Relaxed structures from a DFT study of these cases:
- atomic C on the Ir(100) surface; 1.7 C atoms/nm²
- subsurface interstitial C under the Ir(100) surface; 1.7 C atoms/nm²
- inward diffusion of C at the Ir(100) surface; 1.7 C atoms/nm²
- outward diffusion of C at the Ir(100) surface; 1.7 C atoms/nm²
- the transition state for diffusion of C into the Ir(100) surface; 1.7 C atoms/nm²

They can include metastable forms, forms that only their symmetry keeps from distorting, and reference structures, such as a clean host or a free molecule. Many lattices were held, and may come from another functional. Learned potentials proposed many of the starting structures, and made any amorphous part.

A slab (1 C and 48 Ir atoms), relaxed in rev-vdW-DF2 with the first 16 atoms held:
49
Lattice="7.7231 0 0 0 7.7231 0 0 0 23.2" pbc="T T F"
Ir 1.931 0 5.5
Ir 5.792 0 5.5
Ir 0 1.931 5.5
Ir 3.862 1.931 5.5
Ir 1.931 3.862 5.5
Ir 5.792 3.862 5.5
Ir 0 5.792 5.5
Ir 3.862 5.792 5.5
Ir 0 0 7.431
Ir 3.862 0 7.431
Ir 1.931 1.931 7.431
Ir 5.792 1.931 7.431
Ir 0 3.862 7.431
Ir 3.862 3.862 7.431
Ir 1.931 5.792 7.431
Ir 5.792 5.792 7.431
Ir 1.941 0 9.357
Ir 5.789 0 9.353
Ir 0.001 1.936 9.355
Ir 3.86 1.936 9.352
Ir 1.935 3.861 9.352
Ir 5.789 3.862 9.353
Ir 0.001 5.787 9.355
Ir 3.86 5.787 9.352
Ir 0.001 0 11.252
Ir 3.859 0 11.269
Ir 1.933 1.936 11.288
Ir 5.787 1.933 11.285
Ir 3.864 3.862 11.307
Ir 7.722 3.861 11.27
Ir 1.933 5.786 11.288
Ir 5.787 5.79 11.286
Ir 5.771 0 13.225
Ir 3.863 1.917 13.227
Ir 1.91 3.861 13.228
Ir 5.818 3.862 13.235
Ir 3.863 5.806 13.227
Ir 1.93 0 13.286
Ir 7.718 1.922 13.267
Ir 7.718 5.801 13.267
C 0.038 0 14.12
Ir 3.868 3.861 15.049
Ir 3.834 0 15.098
Ir 1.966 1.978 15.111
Ir 5.752 1.958 15.119
Ir 0.014 3.861 15.099
Ir 1.966 5.744 15.111
Ir 5.752 5.765 15.119
Ir 7.217 0 15.924

A slab (1 C and 48 Ir atoms), relaxed in rev-vdW-DF2 with the first 16 atoms held:
49
Lattice="7.7231 0 0 0 7.7231 0 0 0 23.2" pbc="T T F"
Ir 1.931 0 5.5
Ir 5.792 0 5.5
Ir 0 1.931 5.5
Ir 3.862 1.931 5.5
Ir 1.931 3.862 5.5
Ir 5.792 3.862 5.5
Ir 0 5.792 5.5
Ir 3.862 5.792 5.5
Ir 0 0 7.431
Ir 3.862 0 7.431
Ir 1.931 1.931 7.431
Ir 5.792 1.931 7.431
Ir 0 3.862 7.431
Ir 3.862 3.862 7.431
Ir 1.931 5.792 7.431
Ir 5.792 5.792 7.431
Ir 1.912 0.018 9.344
Ir 5.81 0.018 9.344
Ir 3.861 1.93 9.348
Ir 1.912 3.843 9.344
Ir 5.81 3.843 9.344
Ir 0 5.792 9.348
Ir 3.861 5.792 9.277
Ir 0 1.931 9.369
Ir 7.722 0.02 11.329
Ir 3.861 0.104 11.331
Ir 1.909 1.93 11.329
Ir 5.812 1.93 11.329
Ir 3.861 3.757 11.331
Ir 7.722 3.84 11.329
Ir 1.825 5.792 11.331
Ir 5.896 5.792 11.331
C 3.861 5.792 11.366
Ir 1.916 0.013 13.313
Ir 5.805 0.013 13.314
Ir 3.86 1.93 13.304
Ir 7.722 1.93 13.288
Ir 1.916 3.847 13.312
Ir 5.804 3.848 13.313
Ir 7.722 5.791 13.304
Ir 3.86 5.792 13.426
Ir 7.722 0.004 15.139
Ir 1.924 1.93 15.139
Ir 5.795 1.931 15.139
Ir 7.721 3.856 15.139
Ir 3.86 0.026 15.152
Ir 3.859 3.834 15.151
Ir 1.902 5.791 15.151
Ir 5.818 5.792 15.151

A slab (1 C and 48 Ir atoms), relaxed in rev-vdW-DF2 with the first 16 atoms held:
49
Lattice="7.7231 0 0 0 7.7231 0 0 0 23.2" pbc="T T F"
Ir 1.931 0 5.5
Ir 5.792 0 5.5
Ir 0 1.931 5.5
Ir 3.862 1.931 5.5
Ir 1.931 3.862 5.5
Ir 5.792 3.862 5.5
Ir 0 5.792 5.5
Ir 3.862 5.792 5.5
Ir 0 0 7.431
Ir 3.862 0 7.431
Ir 1.931 1.931 7.431
Ir 5.792 1.931 7.431
Ir 0 3.862 7.431
Ir 3.862 3.862 7.431
Ir 1.931 5.792 7.431
Ir 5.792 5.792 7.431
Ir 0 5.792 9.349
Ir 1.926 7.719 9.35
Ir 3.861 1.931 9.351
Ir 7.722 1.931 9.356
Ir 1.926 3.866 9.35
Ir 5.796 3.866 9.35
Ir 3.861 5.792 9.355
Ir 5.796 7.719 9.35
Ir 0 0.005 11.294
Ir 3.861 0.006 11.292
Ir 1.936 1.931 11.293
Ir 5.787 1.932 11.292
Ir 0 3.857 11.294
Ir 3.862 3.857 11.292
Ir 1.935 5.793 11.294
Ir 5.788 5.793 11.294
Ir 0 1.931 13.232
Ir 3.862 1.932 13.18
Ir 1.923 3.87 13.223
Ir 5.801 3.871 13.225
Ir 0 5.793 13.235
Ir 3.861 5.793 13.232
Ir 1.922 7.714 13.224
Ir 5.8 7.715 13.223
Ir 1.899 1.931 15.139
Ir 5.824 1.932 15.141
Ir 0 3.867 15.058
Ir 3.861 3.894 15.14
Ir 1.926 5.792 15.058
Ir 5.797 5.794 15.058
Ir -0.001 7.719 15.058
Ir 3.861 7.692 15.139
C 3.862 1.932 15.725

A slab (1 C and 48 Ir atoms), relaxed in rev-vdW-DF2 with the first 16 atoms held:
49
Lattice="7.7231 0 0 0 7.7231 0 0 0 23.2" pbc="T T F"
Ir 1.931 0 5.5
Ir 5.792 0 5.5
Ir 0 1.931 5.5
Ir 3.862 1.931 5.5
Ir 1.931 3.862 5.5
Ir 5.792 3.862 5.5
Ir 0 5.792 5.5
Ir 3.862 5.792 5.5
Ir 0 0 7.431
Ir 3.862 0 7.431
Ir 1.931 1.931 7.431
Ir 5.792 1.931 7.431
Ir 0 3.862 7.431
Ir 3.862 3.862 7.431
Ir 1.931 5.792 7.431
Ir 5.792 5.792 7.431
Ir 0 1.934 9.354
Ir 3.862 1.935 9.353
Ir 1.925 3.862 9.352
Ir 5.798 3.862 9.352
Ir 0.001 5.788 9.353
Ir 3.861 5.782 9.357
Ir 1.926 7.722 9.355
Ir 5.797 7.722 9.357
Ir 0 0.001 11.27
Ir 1.928 1.937 11.285
Ir 5.794 1.937 11.285
Ir 0 3.859 11.31
Ir 3.862 3.865 11.269
Ir 1.924 5.789 11.289
Ir 5.799 5.789 11.288
Ir 3.861 7.72 11.252
Ir 3.86 1.948 13.228
Ir 7.722 1.907 13.234
Ir 1.947 3.859 13.229
Ir 5.779 3.86 13.23
Ir 0 5.809 13.231
Ir 1.935 0.004 13.264
Ir 5.788 0.004 13.266
Ir 3.861 5.792 13.288
C 3.862 7.69 14.11
Ir 1.904 1.966 15.12
Ir 5.819 1.968 15.12
Ir 0.001 3.852 15.053
Ir 3.864 3.885 15.099
Ir 1.887 5.759 15.112
Ir 5.837 5.76 15.113
Ir 0.001 7.708 15.099
Ir 3.864 0.482 15.92

A slab (1 C and 48 Ir atoms), relaxed in rev-vdW-DF2 with the first 16 atoms held:
49
Lattice="7.7231 0 0 0 7.7231 0 0 0 23.2" pbc="T T F"
Ir 1.931 0 5.5
Ir 5.792 0 5.5
Ir 0 1.931 5.5
Ir 3.862 1.931 5.5
Ir 1.931 3.862 5.5
Ir 5.792 3.862 5.5
Ir 0 5.792 5.5
Ir 3.862 5.792 5.5
Ir 0 0 7.431
Ir 3.862 0 7.431
Ir 1.931 1.931 7.431
Ir 5.792 1.931 7.431
Ir 0 3.862 7.431
Ir 3.862 3.862 7.431
Ir 1.931 5.792 7.431
Ir 5.792 5.792 7.431
Ir 0 1.928 9.345
Ir 0 5.799 9.349
Ir 1.937 0 9.362
Ir 3.862 1.938 9.36
Ir 1.936 3.862 9.357
Ir 5.787 3.862 9.357
Ir 3.862 5.787 9.354
Ir 5.787 7.722 9.361
Ir 3.862 0.053 11.272
Ir 1.926 1.948 11.298
Ir 5.797 1.948 11.298
Ir 3.862 3.819 11.305
Ir 0 3.865 11.302
Ir 1.916 5.77 11.269
Ir 5.808 5.77 11.269
Ir 0 7.709 11.277
Ir 0 1.91 13.131
Ir 1.955 3.847 13.203
Ir 5.768 3.847 13.203
Ir 3.862 5.728 13.199
Ir 0 5.77 13.244
Ir 1.882 0.013 13.253
Ir 5.842 0.013 13.253
C 3.862 0.136 13.336
Ir 3.86 1.206 15.024
Ir 3.862 3.751 15.037
Ir 2.034 5.785 15.147
Ir 5.693 5.783 15.146
Ir 0.001 7.719 15.079
Ir 1.448 2.239 15.236
Ir 6.274 2.236 15.234
Ir 0.003 4.428 15.484
Ir 3.864 6.872 16.289

A slab (1 C and 48 Ir atoms), relaxed in rev-vdW-DF2 with the first 16 atoms held:
49
Lattice="7.7231 0 0 0 7.7231 0 0 0 23.2" pbc="T T F"
Ir 1.931 0 5.5
Ir 5.792 0 5.5
Ir 0 1.931 5.5
Ir 3.862 1.931 5.5
Ir 1.931 3.862 5.5
Ir 5.792 3.862 5.5
Ir 0 5.792 5.5
Ir 3.862 5.792 5.5
Ir 0 0 7.431
Ir 3.862 0 7.431
Ir 1.931 1.931 7.431
Ir 5.792 1.931 7.431
Ir 0 3.862 7.431
Ir 3.862 3.862 7.431
Ir 1.931 5.792 7.431
Ir 5.792 5.792 7.431
Ir 1.906 0.003 9.34
Ir 0.025 1.927 9.34
Ir 5.789 3.886 9.34
Ir 3.865 5.767 9.34
Ir 3.857 1.935 9.357
Ir 1.934 3.859 9.37
Ir 7.72 5.795 9.369
Ir 5.797 7.719 9.357
Ir 5.917 2.056 11.196
Ir 3.737 7.598 11.196
Ir 1.921 1.938 11.327
Ir 0.024 3.886 11.338
Ir 3.854 3.872 11.328
Ir 1.906 5.768 11.338
Ir 5.8 5.782 11.327
Ir 0.011 7.715 11.327
C 4.827 0.965 12.331
Ir 1.939 0.011 13.293
Ir 7.717 1.919 13.292
Ir 1.913 3.88 13.291
Ir 5.782 3.854 13.293
Ir 0.019 5.773 13.291
Ir 3.874 5.798 13.292
Ir 3.733 2.059 13.469
Ir 5.923 7.593 13.466
Ir 7.71 3.847 15.136
Ir 1.947 5.806 15.136
Ir 5.806 1.941 15.158
Ir 1.858 1.961 15.196
Ir 3.832 3.935 15.196
Ir 5.824 5.719 15.195
Ir 0.074 7.692 15.195
Ir 3.852 7.71 15.158

A slab (1 C and 48 Ir atoms), relaxed in rev-vdW-DF2 with the first 16 atoms held:
49
Lattice="7.7231 0 0 0 7.7231 0 0 0 23.2" pbc="T T F"
Ir 1.931 0 5.5
Ir 5.792 0 5.5
Ir 0 1.931 5.5
Ir 3.862 1.931 5.5
Ir 1.931 3.862 5.5
Ir 5.792 3.862 5.5
Ir 0 5.792 5.5
Ir 3.862 5.792 5.5
Ir 0 0 7.431
Ir 3.862 0 7.431
Ir 1.931 1.931 7.431
Ir 5.792 1.931 7.431
Ir 0 3.862 7.431
Ir 3.862 3.862 7.431
Ir 1.931 5.792 7.431
Ir 5.792 5.792 7.431
Ir 3.861 1.933 9.348
Ir 1.932 3.862 9.346
Ir 5.79 3.862 9.348
Ir 3.861 5.791 9.346
Ir 1.935 0 9.356
Ir 5.789 0 9.356
Ir 0 1.934 9.357
Ir 0 5.788 9.356
Ir 0 7.722 11.242
Ir 3.862 0.001 11.285
Ir 1.948 1.948 11.289
Ir 5.776 1.947 11.289
Ir -0.001 3.86 11.285
Ir 3.861 3.862 11.31
Ir 1.949 5.774 11.288
Ir 5.774 5.775 11.289
Ir 2.037 0.001 13.257
Ir 5.684 0.001 13.258
Ir 3.86 1.951 13.265
Ir 7.721 2.037 13.259
Ir 1.947 3.862 13.265
Ir 5.772 3.863 13.266
Ir 7.721 5.685 13.256
Ir 3.86 5.775 13.265
C 7.722 -0.001 13.379
Ir 3.859 0.001 15.121
Ir 1.944 1.947 15.135
Ir 5.774 1.948 15.134
Ir 3.858 3.864 15.101
Ir 7.721 3.863 15.12
Ir 1.942 5.78 15.134
Ir 5.777 5.779 15.134
Ir 7.719 0.004 15.323
